Relaxed point defects in GeSi2ZnLi6Te2Se8 (P21)

Each is one defect in a periodic cell, named by the atoms that it adds and removes. Nearby atoms may have rearranged, and its site needn't be the most stable one. Unless it was free, the lattice is the bulk crystal's, which may come from another functional.

Si in place of one Se atom (Ge4Li24Se31Si9Te8Zn4, charge -1, atomic moments summing to 0.4 μB), loosely relaxed in r2SCAN+rVV10:
80
Lattice="3.4449 6.643 -10.4202 3.4449 -6.643 -10.4202 -13.8463 0 -0.0208" pbc="T T T"
Se -6.27 0.048 -19.85
Si 0.551 0.002 -19.704
Ge -7.401 0.893 -18.038
Te 3.98 0.059 -17.928
Se -2.792 0.075 -17.556
Zn -0.292 0.714 -17.622
Li -6.348 -2.815 -15.85
Te -6.32 -0.048 -15.8
Si -3.908 0.8 -15.753
Se -4.006 3.089 -15.763
Si 0.4 -2.483 -15.472
Li 2.846 0.477 -15.472
Te 2.818 -3.359 -15.431
Se 0.477 -0.22 -15.433
Te 2.795 3.286 -15.432
Se -3.126 -0.037 -13.789
Zn -3.032 4.128 -13.781
Zn -3.019 -2.515 -13.722
Se -0.662 -3.272 -13.629
Se -0.665 3.44 -13.62
Li -0.775 0.882 -13.542
Te -7.502 -3.374 -13.409
Te -7.555 3.269 -13.413
Se 3.927 -0.072 -13.349
Li -7.537 0.495 -13.324
Ge 3.897 -2.392 -13.204
Ge 3.849 4.247 -13.207
Se -4.161 3.334 -11.725
Li -4.05 -5.905 -11.582
Se -4.096 -3.276 -11.616
Li 0.49 -2.413 -11.498
Li -4.025 0.774 -11.497
Se 2.841 -3.231 -11.356
Se 0.151 0.085 -11.355
Li 2.599 0.854 -11.391
Se 2.797 3.395 -11.358
Si -6.258 4.209 -11.381
Li 0.447 4.279 -11.427
Li 2.707 -5.776 -11.321
Si -6.223 -2.453 -11.344
Se -6.285 -0.218 -11.341
Si -0.823 -5.702 -9.614
Se -0.71 -3.438 -9.607
Se -7.122 -3.321 -9.498
Li -9.544 -2.478 -9.459
Se -9.795 0.07 -9.491
Si -0.746 0.934 -9.497
Se -0.728 3.168 -9.478
Se -7.101 3.338 -9.504
Li -3.083 4.014 -9.492
Li -9.557 4.15 -9.475
Li -7.433 0.846 -9.386
Li -7.351 -5.833 -9.311
Li -2.966 -2.495 -9.317
Se -2.884 0.113 -9.22
Ge -10.872 0.918 -7.654
Li 0.567 -2.904 -7.597
Se -10.872 -3.416 -7.521
Te 0.542 -0.061 -7.472
Se -10.909 3.239 -7.519
Li 0.562 3.94 -7.525
Li -6.181 -2.527 -7.296
Li -6.197 4.185 -7.297
Se -6.29 0.065 -7.221
Zn -3.93 0.849 -7.09
Se -3.815 -3.365 -6.996
Se -3.82 3.317 -7.014
Li -9.808 -2.842 -5.419
Te -9.766 -0.052 -5.436
Si -7.356 0.824 -5.37
Se -7.433 3.103 -5.331
Si -3.058 -2.472 -5.08
Se -2.959 -0.19 -5.097
Li -0.598 0.506 -5.037
Se -6.57 -0.037 -3.43
Li -4.174 0.809 -3.108
Se 0.459 -0.077 -2.93
Li -11.011 0.491 -2.947
Se -9.776 -0.205 -0.963
Se -3.132 0.126 -0.969

Si in place of one Te atom (Ge4Li24Se32Si9Te7Zn4, charge -2), relaxed in r2SCAN+rVV10:
80
Lattice="3.4449 6.643 -10.4202 3.4449 -6.643 -10.4202 -13.8463 0 -0.0208" pbc="T T T"
Se -6.343 0.063 -19.899
Se 0.552 0.111 -19.66
Ge -7.379 0.934 -18.042
Te 3.996 -0.061 -17.891
Se -2.861 0.088 -17.626
Zn -0.505 0.835 -17.533
Li -6.328 -2.953 -15.899
Te -6.313 -0.095 -15.838
Si -3.93 0.842 -15.758
Se -4.035 3.116 -15.745
Si 0.418 -2.496 -15.501
Se 0.477 -0.208 -15.532
Li 2.842 0.484 -15.46
Te 2.809 3.272 -15.455
Te 2.824 -3.371 -15.43
Zn -3.04 -2.529 -13.804
Se -3.111 -0.023 -13.828
Zn -3.054 4.222 -13.775
Se -0.677 3.413 -13.658
Se -0.644 -3.235 -13.64
Li -0.743 0.846 -13.549
Te -7.498 -3.426 -13.426
Li -7.565 0.485 -13.355
Te -7.503 3.261 -13.419
Se 3.894 -0.088 -13.342
Ge 3.911 -2.416 -13.187
Ge 3.892 4.232 -13.214
Se -4.082 3.413 -11.653
Li -4.04 -5.85 -11.578
Se -4.06 -3.242 -11.644
Li -3.989 0.824 -11.492
Li 0.478 4.184 -11.47
Li 2.603 -5.818 -11.373
Li 0.494 -2.459 -11.447
Si -6.207 -2.445 -11.392
Se -6.254 -0.208 -11.407
Se 0.161 0.036 -11.353
Se 2.836 3.381 -11.369
Si -6.224 4.21 -11.361
Se 2.846 -3.274 -11.342
Li 2.62 0.826 -11.323
Si -0.744 -5.737 -9.498
Se -0.675 -3.501 -9.472
Se -7.091 -3.303 -9.526
Se -9.774 0.075 -9.484
Si -0.7 0.892 -9.465
Se -0.698 3.139 -9.522
Se -7.086 3.318 -9.509
Li -9.526 4.145 -9.474
Li -7.434 -5.79 -9.402
Li -2.951 -2.472 -9.365
Li -9.539 -2.424 -9.44
Li -7.414 0.782 -9.396
Li -2.961 4.151 -9.375
Se -2.862 0.108 -9.223
Se -10.853 3.225 -7.594
Li 0.634 3.758 -7.551
Li 0.64 -2.739 -7.528
Te 0.613 0 -7.459
Se -10.831 -3.393 -7.447
Ge -10.608 0.855 -7.432
Li -6.267 -2.43 -7.299
Li -6.208 4.148 -7.289
Se -6.302 0.092 -7.208
Zn -3.985 0.806 -7.105
Se -3.86 -3.326 -7.033
Se -3.808 3.306 -7.03
Li -9.786 -2.561 -5.384
Si -9.799 0.005 -5.376
Si -7.642 0.751 -5.403
Se -7.4 3.103 -5.363
Si -3.043 -2.486 -5.088
Se -2.947 -0.212 -5.103
Li -0.563 0.461 -5.058
Se -6.607 0.005 -3.45
Li -4.257 0.829 -3.177
Li -10.923 0.377 -3.097
Se 0.474 -0.095 -2.91
Se -9.764 -0.203 -0.956
Se -3.308 0.052 -0.946

Si in place of one Li atom (Ge4Li23Se32Si9Te8Zn4, charge +3), loosely relaxed in r2SCAN+rVV10:
80
Lattice="3.4449 6.643 -10.4202 3.4449 -6.643 -10.4202 -13.8463 0 -0.0208" pbc="T T T"
Se -6.371 0.02 -19.932
Se 0.538 0.117 -19.651
Ge -7.4 0.896 -18.076
Te 3.969 0.012 -17.871
Se -2.873 0.076 -17.633
Zn -0.528 0.836 -17.546
Li -6.361 -2.82 -15.856
Te -6.332 -0.053 -15.848
Si -3.908 0.837 -15.771
Se -3.991 3.111 -15.765
Si 0.353 -2.493 -15.5
Se 0.446 -0.222 -15.542
Te 2.788 3.23 -15.487
Te 2.802 -3.315 -15.359
Li 2.773 0.484 -15.442
Zn -3.081 -2.472 -13.792
Se -3.138 -0.004 -13.807
Zn -3.036 4.171 -13.784
Se -0.718 -3.24 -13.657
Se -0.666 3.407 -13.662
Li -0.749 0.851 -13.624
Te -7.56 -3.309 -13.382
Te -7.429 3.227 -13.411
Ge 3.99 4.081 -13.356
Li -7.532 0.465 -13.338
Ge 3.818 -2.542 -13.081
Se 3.755 -0.031 -13.132
Se -4.108 -3.233 -11.682
Se -4.059 3.457 -11.652
Li -4.053 0.895 -11.55
Li -4.015 -5.809 -11.505
Li 0.433 -2.559 -11.514
Li 0.432 4.204 -11.528
Se -6.288 -0.182 -11.352
Se 2.854 3.168 -11.37
Si -6.181 4.274 -11.352
Li 2.495 -5.857 -11.301
Si -6.208 -2.415 -11.32
Se 0.484 0.116 -11.291
Si 2.694 0.858 -11.292
Se 2.765 -3.304 -11.236
Se -9.897 0.083 -9.555
Si -0.784 -5.716 -9.516
Se -0.715 -3.478 -9.521
Se -7.074 -3.303 -9.474
Li -9.479 -2.646 -9.474
Se -0.604 3.212 -9.498
Se -7.062 3.375 -9.509
Li -7.442 -5.811 -9.403
Li -2.991 -2.52 -9.405
Se -2.732 0.103 -9.372
Li -7.364 0.919 -9.432
Si -0.654 1.014 -9.389
Li -9.432 4.179 -9.411
Li -2.933 4.198 -9.393
Li 0.612 -2.874 -7.57
Ge -10.941 1.006 -7.553
Se -10.905 3.299 -7.566
Se -10.861 -3.423 -7.547
Li 0.562 3.921 -7.458
Te 0.524 -0.027 -7.373
Li -6.184 -2.478 -7.277
Se -6.262 0.089 -7.285
Li -6.129 4.172 -7.309
Zn -3.884 0.81 -7.187
Se -3.806 -3.335 -7.052
Se -3.743 3.281 -7.064
Li -9.79 -2.863 -5.461
Te -9.724 -0.051 -5.524
Si -7.301 0.869 -5.419
Se -7.439 3.135 -5.403
Se -2.968 -0.209 -5.151
Si -3.069 -2.481 -5.103
Li -0.632 0.509 -4.858
Se -6.618 -0.004 -3.456
Li -4.23 0.825 -3.168
Li -11.055 0.471 -2.962
Se 0.407 -0.268 -2.77
Se -9.742 -0.152 -0.988
Se -3.343 0.027 -0.942

Si in place of one Li atom (Ge4Li23Se32Si9Te8Zn4, charge +2, atomic moments summing to 0.6 μB), loosely relaxed in r2SCAN+rVV10:
80
Lattice="3.4449 6.643 -10.4202 3.4449 -6.643 -10.4202 -13.8463 0 -0.0208" pbc="T T T"
Se -6.374 0.01 -19.925
Se 0.545 0.119 -19.658
Ge -7.402 0.891 -18.073
Te 3.966 0.011 -17.856
Se -2.884 0.074 -17.633
Zn -0.532 0.844 -17.557
Li -6.344 -2.817 -15.804
Te -6.346 -0.047 -15.826
Si -3.917 0.836 -15.767
Se -3.99 3.109 -15.761
Se 0.465 -0.225 -15.571
Te 2.778 3.246 -15.559
Si 0.374 -2.499 -15.526
Te 2.794 -3.361 -15.413
Li 2.785 0.532 -15.409
Zn -3.06 -2.482 -13.78
Se -3.126 -0.007 -13.812
Zn -3.017 4.152 -13.779
Se -0.695 -3.235 -13.668
Se -0.65 3.396 -13.692
Li -0.726 0.842 -13.638
Te -7.519 -3.374 -13.385
Te -7.38 3.239 -13.413
Li -7.585 0.508 -13.312
Ge 3.95 4.137 -13.3
Ge 3.839 -2.514 -13.124
Se 3.721 0.004 -13.093
Se -4.079 -3.227 -11.66
Li -4.061 0.9 -11.561
Se -4.014 3.462 -11.629
Li -3.995 -5.805 -11.522
Li 0.465 -2.547 -11.526
Li 0.401 4.176 -11.52
Se -6.289 -0.204 -11.374
Si -6.159 4.25 -11.369
Li 2.515 -5.848 -11.323
Se 2.778 -3.317 -11.279
Si -6.207 -2.44 -11.344
Se 0.473 0.125 -11.282
Si 2.666 0.937 -11.239
Se 2.779 3.184 -11.219
Si -0.772 -5.719 -9.517
Se -0.709 -3.482 -9.547
Se -7.079 -3.315 -9.49
Li -9.497 -2.67 -9.504
Se -9.913 0.084 -9.538
Li -7.385 0.902 -9.46
Se -0.634 3.213 -9.471
Se -7.045 3.354 -9.519
Li -7.446 -5.82 -9.417
Li -2.98 -2.518 -9.385
Se -2.744 0.099 -9.371
Si -0.664 1.012 -9.391
Li -9.423 4.164 -9.382
Li -2.943 4.204 -9.371
Li 0.611 -2.866 -7.591
Se -10.855 -3.426 -7.545
Ge -10.935 1.008 -7.538
Se -10.889 3.303 -7.508
Li 0.571 3.916 -7.453
Te 0.523 -0.027 -7.38
Li -6.23 -2.465 -7.293
Se -6.279 0.095 -7.293
Li -6.16 4.173 -7.318
Zn -3.895 0.818 -7.201
Se -3.874 -3.327 -7.08
Se -3.792 3.289 -7.075
Te -9.725 -0.061 -5.503
Li -9.792 -2.868 -5.446
Si -7.309 0.861 -5.419
Se -7.427 3.129 -5.387
Se -2.982 -0.215 -5.18
Si -3.054 -2.495 -5.148
Li -0.645 0.484 -4.873
Se -6.592 -0.011 -3.466
Li -4.2 0.828 -3.174
Li -11.037 0.434 -2.935
Se 0.423 -0.171 -2.79
Se -9.706 -0.168 -0.969
Se -3.332 0.011 -0.938

Si in place of one Zn atom (Ge4Li24Se32Si9Te8Zn3, charge +2), loosely relaxed in r2SCAN+rVV10:
80
Lattice="3.4449 6.643 -10.4202 3.4449 -6.643 -10.4202 -13.8463 0 -0.0208" pbc="T T T"
Se -6.331 0.051 -19.95
Se 0.482 0.131 -19.418
Ge -7.326 0.943 -18.1
Te 4.063 -0.067 -17.857
Se -2.711 0.135 -17.638
Si -0.501 0.812 -17.444
Li -6.371 -2.876 -15.852
Te -6.212 -0.062 -15.9
Si -3.869 0.894 -15.701
Se -3.942 3.149 -15.749
Se 0.468 -0.141 -15.588
Te 2.807 -3.328 -15.464
Si 0.4 -2.559 -15.539
Li 2.914 0.505 -15.464
Te 2.868 3.254 -15.41
Zn -3.037 -2.512 -13.796
Se -3.069 -0.015 -13.817
Zn -3 4.203 -13.73
Se -0.638 -3.163 -13.64
Se -0.643 3.399 -13.566
Li -0.732 0.87 -13.454
Te -7.54 -3.343 -13.422
Li -7.598 0.465 -13.369
Te -7.513 3.271 -13.409
Se 3.836 -0.103 -13.313
Ge 3.845 -2.421 -13.175
Ge 3.893 4.243 -13.158
Se -4.091 -3.241 -11.701
Se -4.07 3.433 -11.655
Li -4.027 -5.794 -11.613
Li -4.008 0.852 -11.487
Li 2.464 -5.9 -11.361
Se 2.818 -3.351 -11.358
Li 0.502 -2.484 -11.374
Si -6.222 -2.399 -11.399
Se -6.268 -0.172 -11.408
Si -6.211 4.231 -11.387
Li 0.504 4.192 -11.381
Se 0.159 -0.009 -11.316
Li 2.574 0.844 -11.336
Se 2.836 3.377 -11.328
Li -7.438 -5.749 -9.542
Se -7.065 -3.288 -9.531
Li -9.524 -2.508 -9.514
Li -2.997 -2.491 -9.506
Se -9.793 0.021 -9.506
Li -7.458 0.874 -9.459
Si -0.755 0.886 -9.488
Se -0.751 3.122 -9.515
Se -7.078 3.369 -9.521
Li -9.51 4.15 -9.482
Si -0.711 -5.676 -9.353
Se -0.709 -3.467 -9.377
Li -3.034 4.058 -9.364
Se -2.897 0.062 -9.237
Ge -10.823 0.917 -7.674
Se -10.858 3.238 -7.557
Li 0.606 3.77 -7.592
Se -10.82 -3.397 -7.528
Li 0.659 -2.754 -7.468
Te 0.543 -0.003 -7.431
Li -6.248 -2.464 -7.342
Se -6.337 0.073 -7.262
Li -6.211 4.109 -7.323
Zn -3.986 0.76 -7.157
Se -3.805 -3.51 -6.976
Se -3.86 3.265 -7.038
Li -9.781 -2.806 -5.405
Te -9.783 -0.031 -5.413
Si -7.378 0.83 -5.388
Se -7.444 3.115 -5.368
Se -2.989 -0.309 -5.166
Si -2.968 -2.57 -4.968
Li -0.64 0.495 -5.014
Se -6.529 0.017 -3.452
Li -4.164 0.889 -3.193
Se 0.405 -0.086 -2.89
Li -11.055 0.518 -2.922
Se -9.696 -0.181 -1.001
Se -3.588 0.013 -0.856

Si in place of one Zn atom (Ge4Li24Se32Si9Te8Zn3, charge +1, atomic moments summing to 0.6 μB), loosely relaxed in r2SCAN+rVV10:
80
Lattice="3.4449 6.643 -10.4202 3.4449 -6.643 -10.4202 -13.8463 0 -0.0208" pbc="T T T"
Se -6.358 0.044 -19.945
Se 0.451 0.188 -19.436
Ge -7.353 0.919 -18.08
Te 4.024 -0.059 -17.812
Se -2.681 0.196 -17.66
Si -0.433 0.982 -17.371
Li -6.369 -2.877 -15.868
Te -6.211 -0.08 -15.894
Si -3.854 0.879 -15.741
Se -3.986 3.138 -15.732
Se 0.478 -0.339 -15.564
Te 2.801 3.262 -15.451
Si 0.445 -2.662 -15.426
Li 2.816 0.49 -15.415
Zn -3.015 -2.519 -13.783
Se -3.051 -0.017 -13.84
Se -0.65 3.404 -13.677
Zn -3.007 4.183 -13.734
Se -0.677 -3.314 -13.569
Li -0.666 0.844 -13.567
Te -7.507 -3.355 -13.415
Li -7.562 0.444 -13.376
Te -7.521 3.251 -13.392
Se 3.885 -0.129 -13.331
Ge 3.869 -2.449 -13.189
Ge 3.864 4.202 -13.182
Se -4.083 -3.223 -11.674
Li -4.02 -5.784 -11.571
Se -4.063 3.455 -11.628
Li -3.986 0.862 -11.518
Li 2.449 -5.89 -11.359
Se 2.812 -3.341 -11.363
Li 0.481 -2.479 -11.407
Si -6.216 -2.396 -11.383
Se -6.251 -0.166 -11.394
Se 0.147 0.014 -11.355
Li 2.588 0.796 -11.363
Li 0.481 4.142 -11.45
Si -6.211 4.242 -11.372
Se 2.822 3.333 -11.343
Li -7.446 -5.762 -9.505
Se -7.102 -3.285 -9.539
Li -9.552 -2.51 -9.52
Li -2.93 -2.444 -9.499
Se -9.77 0.028 -9.509
Li -7.441 0.906 -9.454
Si -0.76 0.905 -9.52
Se -0.731 3.138 -9.525
Se -7.067 3.404 -9.488
Li -9.521 4.146 -9.494
Si -0.755 -5.704 -9.356
Se -0.672 -3.487 -9.39
Se -2.892 0.093 -9.251
Li -3.01 4.117 -9.295
Ge -10.834 0.912 -7.687
Se -10.877 3.232 -7.569
Li 0.577 3.779 -7.553
Se -10.817 -3.412 -7.518
Li 0.663 -2.784 -7.462
Te 0.552 -0.027 -7.483
Li -6.352 -2.416 -7.331
Se -6.33 0.104 -7.256
Li -6.129 4.171 -7.287
Se -3.91 -3.166 -7.121
Zn -3.959 0.778 -7.135
Se -3.809 3.233 -6.979
Li -9.808 -2.804 -5.386
Te -9.786 -0.02 -5.432
Si -7.376 0.847 -5.39
Se -7.438 3.131 -5.367
Si -3.034 -2.467 -5.099
Se -2.957 -0.202 -5.12
Li -0.564 0.416 -5.023
Te -0.576 3.186 -5.008
Se -6.576 0.003 -3.445
Li -4.203 0.802 -3.131
Se 0.409 -0.125 -2.868
Li -11.057 0.509 -2.933
Se -9.71 -0.169 -1.001
Se -3.541 -0.029 -0.829

Ge in place of one Se atom (Ge5Li24Se31Si8Te8Zn4, charge -2), loosely relaxed in r2SCAN+rVV10:
80
Lattice="3.4449 6.643 -10.4202 3.4449 -6.643 -10.4202 -13.8463 0 -0.0208" pbc="T T T"
Se -6.406 0.015 -19.762
Ge 0.662 -0.277 -19.523
Te 3.24 -0.048 -18.244
Ge -7.71 0.711 -17.878
Zn -0.432 0.799 -17.681
Se -2.843 0.101 -17.518
Li -6.321 -2.728 -15.821
Se -3.979 3.106 -15.717
Te -6.208 -0.02 -15.617
Li 2.815 0.451 -15.577
Si -3.873 0.803 -15.636
Te 2.832 -3.336 -15.467
Si 0.407 -2.442 -15.504
Se 0.428 -0.191 -15.476
Te 2.823 3.281 -15.449
Zn -3.015 4.162 -13.765
Se -0.642 -3.257 -13.669
Zn -2.991 -2.456 -13.703
Se -2.948 0.01 -13.704
Se -0.637 3.471 -13.625
Li -0.627 0.917 -13.496
Te -7.487 -3.39 -13.404
Se 3.942 -0.071 -13.428
Te -7.52 3.323 -13.376
Li -7.509 0.52 -13.276
Ge 3.915 -2.392 -13.226
Ge 3.869 4.263 -13.21
Se -4.133 3.322 -11.709
Se -4.101 -3.246 -11.613
Li 0.567 -2.43 -11.585
Li -4.032 0.759 -11.528
Li -3.898 -5.841 -11.444
Se 2.898 -3.23 -11.358
Li 2.7 0.85 -11.393
Se 2.782 3.396 -11.387
Li 0.453 4.361 -11.435
Li 2.698 -5.795 -11.262
Si -6.242 -2.465 -11.325
Se -6.288 -0.228 -11.282
Se 0.266 0.045 -11.346
Si -6.209 4.231 -11.33
Si -1.045 -5.571 -9.965
Se -0.797 -3.335 -9.781
Se -7.125 -3.353 -9.482
Se -9.75 0.049 -9.458
Si -0.672 0.891 -9.512
Se -0.646 3.113 -9.503
Se -7.113 3.354 -9.486
Li -2.996 3.842 -9.463
Li -9.595 4.191 -9.481
Li -9.587 -2.526 -9.351
Li -7.518 -5.879 -9.276
Li -3.025 -2.429 -9.345
Se -2.851 0.142 -9.258
Li -7.413 0.862 -9.336
Li 0.509 -3.025 -7.714
Ge -10.851 0.905 -7.633
Li 0.587 3.981 -7.57
Se -10.974 -3.488 -7.503
Te 0.561 -0.119 -7.468
Se -10.887 3.228 -7.486
Li -6.199 -2.533 -7.275
Li -6.204 4.216 -7.283
Se -6.276 0.068 -7.179
Zn -3.911 0.837 -7.114
Se -3.803 -3.324 -7.013
Se -3.831 3.305 -7.021
Li -9.822 -2.941 -5.478
Te -9.75 -0.082 -5.41
Si -7.363 0.844 -5.337
Se -7.422 3.122 -5.301
Se -2.881 -0.185 -5.151
Si -3.02 -2.467 -5.088
Li -0.526 0.531 -5.029
Se -6.562 -0.002 -3.394
Li -4.189 0.858 -3.301
Se 0.498 -0.059 -2.899
Li -10.945 0.461 -2.839
Se -3.194 0.213 -1.178
Se -9.64 -0.178 -0.844

Ge in place of one Se atom (Ge5Li24Se31Si8Te8Zn4, charge -1, atomic moments summing to 0.4 μB), loosely relaxed in r2SCAN+rVV10:
80
Lattice="3.4449 6.643 -10.4202 3.4449 -6.643 -10.4202 -13.8463 0 -0.0208" pbc="T T T"
Se -6.272 0.048 -19.85
Ge 0.52 -0.072 -19.723
Ge -7.411 0.892 -18.043
Te 3.969 0.059 -17.943
Se -2.812 0.081 -17.553
Zn -0.325 0.721 -17.623
Li -6.346 -2.806 -15.847
Te -6.334 -0.042 -15.79
Se -4.012 3.093 -15.763
Si -3.921 0.804 -15.745
Si 0.402 -2.48 -15.47
Li 2.844 0.473 -15.484
Te 2.819 -3.358 -15.428
Se 0.474 -0.218 -15.438
Te 2.791 3.286 -15.432
Se -3.127 -0.032 -13.785
Zn -3.028 4.127 -13.783
Zn -3.018 -2.507 -13.73
Se -0.664 -3.267 -13.628
Se -0.662 3.436 -13.617
Li -0.773 0.877 -13.543
Te -7.501 -3.368 -13.408
Se 3.92 -0.072 -13.355
Te -7.556 3.278 -13.403
Li -7.548 0.504 -13.314
Ge 3.897 -2.391 -13.204
Ge 3.846 4.248 -13.209
Se -4.157 3.322 -11.734
Li -4.05 -5.871 -11.618
Se -4.089 -3.263 -11.616
Li 0.492 -2.418 -11.496
Li -4.025 0.763 -11.493
Se 2.846 -3.229 -11.354
Se 0.154 0.078 -11.355
Li 2.598 0.858 -11.392
Se 2.797 3.399 -11.358
Si -6.246 4.208 -11.375
Li 0.447 4.285 -11.429
Li 2.711 -5.773 -11.324
Si -6.223 -2.451 -11.345
Se -6.289 -0.217 -11.34
Si -0.825 -5.704 -9.63
Se -0.705 -3.44 -9.605
Se -7.12 -3.318 -9.499
Li -9.541 -2.474 -9.458
Se -9.791 0.074 -9.493
Si -0.738 0.932 -9.497
Se -0.72 3.166 -9.476
Se -7.099 3.343 -9.502
Li -3.089 3.94 -9.484
Li -9.557 4.154 -9.474
Li -7.43 0.851 -9.384
Li -7.357 -5.83 -9.314
Li -2.957 -2.494 -9.314
Se -2.878 0.116 -9.215
Ge -10.864 0.923 -7.655
Li 0.57 -2.904 -7.594
Se -10.87 -3.417 -7.523
Te 0.544 -0.062 -7.465
Se -10.907 3.244 -7.516
Li 0.562 3.939 -7.521
Li -6.18 -2.529 -7.294
Li -6.195 4.193 -7.296
Se -6.288 0.064 -7.222
Zn -3.928 0.842 -7.082
Se -3.813 -3.366 -6.997
Se -3.826 3.311 -7.005
Li -9.814 -2.839 -5.417
Te -9.77 -0.048 -5.431
Si -7.357 0.823 -5.372
Se -7.432 3.103 -5.334
Si -3.058 -2.474 -5.079
Se -2.951 -0.192 -5.093
Li -0.592 0.507 -5.03
Se -6.562 -0.036 -3.433
Li -4.169 0.817 -3.115
Se 0.47 -0.076 -2.926
Li -11.001 0.495 -2.933
Se -9.756 -0.205 -0.952
Se -3.125 0.133 -0.984

Ge in place of one Te atom (Ge5Li24Se32Si8Te7Zn4, charge -2), relaxed in r2SCAN+rVV10:
80
Lattice="3.4449 6.643 -10.4202 3.4449 -6.643 -10.4202 -13.8463 0 -0.0208" pbc="T T T"
Se -6.339 0.061 -19.902
Se 0.554 0.111 -19.662
Ge -7.381 0.934 -18.048
Te 3.99 -0.062 -17.893
Se -2.861 0.087 -17.627
Zn -0.504 0.835 -17.536
Li -6.324 -2.946 -15.906
Te -6.308 -0.089 -15.838
Si -3.925 0.842 -15.756
Se -4.026 3.116 -15.742
Si 0.419 -2.495 -15.503
Se 0.478 -0.207 -15.535
Li 2.843 0.483 -15.463
Te 2.809 3.27 -15.459
Te 2.823 -3.367 -15.434
Zn -3.034 -2.526 -13.801
Se -3.109 -0.023 -13.826
Zn -3.044 4.223 -13.771
Se -0.669 3.411 -13.659
Se -0.64 -3.236 -13.641
Li -0.742 0.846 -13.554
Te -7.495 -3.422 -13.431
Li -7.566 0.483 -13.357
Te -7.505 3.259 -13.413
Se 3.892 -0.082 -13.344
Ge 3.91 -2.411 -13.188
Ge 3.887 4.228 -13.215
Se -4.082 3.412 -11.654
Li -4.031 -5.847 -11.578
Se -4.058 -3.24 -11.643
Li -3.996 0.824 -11.499
Li 0.481 4.185 -11.472
Li 2.605 -5.817 -11.371
Li 0.495 -2.458 -11.447
Si -6.206 -2.443 -11.395
Se -6.259 -0.206 -11.406
Se 0.157 0.036 -11.36
Se 2.836 3.38 -11.367
Si -6.223 4.207 -11.359
Se 2.846 -3.273 -11.342
Li 2.617 0.826 -11.325
Si -0.741 -5.737 -9.497
Se -0.673 -3.501 -9.471
Se -7.093 -3.303 -9.53
Se -9.778 0.079 -9.483
Si -0.716 0.893 -9.477
Se -0.704 3.14 -9.533
Se -7.085 3.319 -9.505
Li -9.528 4.143 -9.472
Li -7.433 -5.789 -9.4
Li -2.949 -2.472 -9.366
Li -9.541 -2.419 -9.441
Li -7.418 0.783 -9.392
Li -2.964 4.153 -9.376
Se -2.875 0.107 -9.235
Se -10.861 3.226 -7.594
Li 0.627 3.759 -7.56
Li 0.645 -2.738 -7.53
Te 0.597 0.003 -7.476
Se -10.825 -3.39 -7.444
Ge -10.627 0.854 -7.435
Li -6.266 -2.433 -7.303
Li -6.206 4.147 -7.285
Se -6.297 0.09 -7.207
Zn -3.981 0.807 -7.113
Se -3.858 -3.326 -7.036
Se -3.807 3.306 -7.032
Li -9.782 -2.599 -5.378
Si -7.622 0.749 -5.394
Se -7.396 3.1 -5.357
Ge -9.827 -0.026 -5.32
Si -3.041 -2.485 -5.092
Se -2.945 -0.211 -5.111
Li -0.563 0.465 -5.069
Se -6.585 0.008 -3.441
Li -4.236 0.831 -3.175
Li -10.951 0.403 -3.05
Se 0.458 -0.098 -2.916
Se -9.753 -0.205 -0.948
Se -3.303 0.051 -0.943

Ge in place of one Te atom (Ge5Li24Se32Si8Te7Zn4, charge -1, atomic moments summing to 0.4 μB), loosely relaxed in r2SCAN+rVV10:
80
Lattice="3.4449 6.643 -10.4202 3.4449 -6.643 -10.4202 -13.8463 0 -0.0208" pbc="T T T"
Se -6.339 0.065 -19.901
Se 0.565 0.107 -19.653
Ge -7.385 0.939 -18.055
Te 3.999 -0.043 -17.883
Se -2.856 0.098 -17.626
Zn -0.488 0.834 -17.531
Li -6.346 -2.826 -15.891
Te -6.324 -0.042 -15.828
Si -3.925 0.857 -15.766
Se -4.027 3.137 -15.752
Te 2.815 -3.385 -15.451
Si 0.412 -2.497 -15.505
Se 0.485 -0.213 -15.532
Li 2.847 0.485 -15.448
Te 2.81 3.27 -15.443
Zn -3.026 -2.511 -13.787
Se -3.119 -0.011 -13.833
Zn -3.038 4.213 -13.765
Se -0.673 3.414 -13.653
Se -0.648 -3.232 -13.642
Li -0.74 0.848 -13.559
Te -7.494 -3.428 -13.437
Te -7.526 3.26 -13.376
Se 3.905 -0.121 -13.342
Li -7.57 0.484 -13.343
Ge 3.9 -2.444 -13.218
Ge 3.864 4.222 -13.196
Se -4.062 -3.245 -11.651
Se -4.082 3.415 -11.65
Li -4.011 -5.844 -11.555
Li 0.497 -2.457 -11.454
Li -3.996 0.828 -11.496
Li 0.474 4.181 -11.463
Li 2.594 -5.823 -11.368
Se 2.849 -3.287 -11.364
Si -6.204 -2.45 -11.392
Se -6.257 -0.216 -11.408
Se 0.153 0.035 -11.362
Li 2.61 0.804 -11.339
Se 2.824 3.362 -11.35
Si -6.216 4.213 -11.342
Si -0.74 -5.728 -9.502
Se -0.676 -3.494 -9.486
Se -7.095 -3.303 -9.531
Li -9.536 -2.453 -9.477
Se -9.772 0.059 -9.485
Si -0.717 0.901 -9.487
Se -0.704 3.143 -9.518
Se -7.09 3.324 -9.495
Li -9.531 4.15 -9.472
Li -7.431 -5.787 -9.396
Li -2.951 -2.477 -9.372
Li -7.416 0.799 -9.412
Li -2.964 4.155 -9.371
Se -2.869 0.104 -9.233
Se -10.859 3.236 -7.563
Li 0.62 3.783 -7.555
Se -10.853 -3.382 -7.494
Li 0.611 -2.746 -7.525
Te 0.591 0.004 -7.476
Ge -10.681 0.878 -7.505
Li -6.229 -2.456 -7.311
Li -6.214 4.161 -7.284
Se -6.286 0.088 -7.226
Zn -3.946 0.807 -7.11
Se -3.838 -3.33 -7.035
Se -3.823 3.303 -7.031
Ge -9.763 -0.025 -5.415
Si -7.509 0.798 -5.403
Li -9.847 -2.712 -5.347
Se -7.442 3.119 -5.346
Si -3.042 -2.487 -5.085
Se -2.946 -0.212 -5.104
Li -0.569 0.455 -5.056
Se -6.571 0.011 -3.44
Li -4.215 0.837 -3.158
Li -10.958 0.326 -3.017
Se 0.461 -0.103 -2.907
Se -9.736 -0.198 -0.939
Se -3.299 0.044 -0.937
